Relaxed surfaces of Th2CBr2 (R-3m)

Miller indices refer to the conventional cell with roughly a = 3.9 Å, c = 30.0 Å. A slab's termination, or an adsorbate's site, needn't be the most stable one. Unless it was free, the lattice is the bulk crystal's, which may come from another functional.

A (0001) slab (4 Br, 2 C and 4 Th atoms), relaxed in r2SCAN+rVV10:
10
Lattice="3.866 0 0 -1.933 3.348 0 0 0 32.6383" pbc="T T F"
Br 0 0 7.799
Th 1.933 1.116 9.906
C 0 2.232 11.278
Th 0 0 12.651
Br 1.933 1.116 14.755
Br 0 2.232 17.883
Th 0 0 19.987
C 1.933 1.116 21.36
Th 0 2.232 22.732
Br 0 0 24.839
